Relaxed crystal structures

La2RhCd (Fm-3m), relaxed in r2SCAN:
{"group": "Fm-3m", "cell": {"a": 7.492}, "sites": [["La", "8c", 0.25, 0.25, 0.25], ["Rh", "4a", 0, 0, 0], ["Cd", "4b", 0.5, 0.5, 0.5]]}

LaRh (Pm-3m), relaxed in r2SCAN:
{"group": "Pm-3m", "cell": {"a": 3.579}, "sites": [["La", "1a", 0, 0, 0], ["Rh", "1b", 0.5, 0.5, 0.5]]}

LaRhPb2 (Cmcm), relaxed in r2SCAN:
{"group": "Cmcm", "cell": {"a": 4.712, "b": 11.435, "c": 7.505}, "sites": [["La", "4c", 0, 0.0687, 0.25], ["Rh", "4c", 0, 0.8213, 0.25], ["Pb", "8f", 0, 0.3551, 0.0396]]}

LaRhTl2 (Cmcm), relaxed in r2SCAN:
{"group": "Cmcm", "cell": {"a": 4.615, "b": 10.206, "c": 8.286}, "sites": [["La", "4c", 0, 0.0597, 0.25], ["Rh", "4c", 0, 0.8086, 0.25], ["Tl", "8f", 0, 0.3514, 0.0461]]}

La5Rh3Sb2 (I213), no spin, relaxed in r2SCAN:
{"group": "I2_13", "cell": {"a": 10.161}, "sites": [["La", "12b", 0.3158, 0, 0.25], ["Rh", "12b", 0.8595, 0, 0.25], ["Sb", "8a", 0.0573, 0.0573, 0.0573], ["La", "8a", 0.3639, 0.3639, 0.3639]]}

La5Rh3In2 (I213), relaxed in r2SCAN:
{"group": "I2_13", "cell": {"a": 10.21}, "sites": [["La", "12b", 0.3092, 0, 0.25], ["Rh", "12b", 0.8621, 0, 0.25], ["In", "8a", 0.0458, 0.0458, 0.0458], ["La", "8a", 0.3524, 0.3524, 0.3524]]}

La5Mg2Rh3 (I213), no spin, relaxed in r2SCAN:
{"group": "I2_13", "cell": {"a": 10.179}, "sites": [["La", "12b", 0.3192, 0, 0.25], ["Rh", "12b", 0.8662, 0, 0.25], ["Mg", "8a", 0.0467, 0.0467, 0.0467], ["La", "8a", 0.3525, 0.3525, 0.3525]]}

La5Y2Rh3 (I213), relaxed in r2SCAN:
{"group": "I2_13", "cell": {"a": 10.439}, "sites": [["La", "12b", 0.3397, 0, 0.25], ["Rh", "12b", 0.8657, 0, 0.25], ["Y", "8a", 0.0631, 0.0631, 0.0631], ["La", "8a", 0.3453, 0.3453, 0.3453]]}

Ca3La4Rh3 (I-43d), relaxed in r2SCAN:
{"group": "I-43d", "cell": {"a": 10.447}, "sites": [["Ca", "12a", 0.375, 0, 0.25], ["Rh", "12b", 0.875, 0, 0.25], ["La", "16c", 0.0808, 0.0808, 0.0808]]}
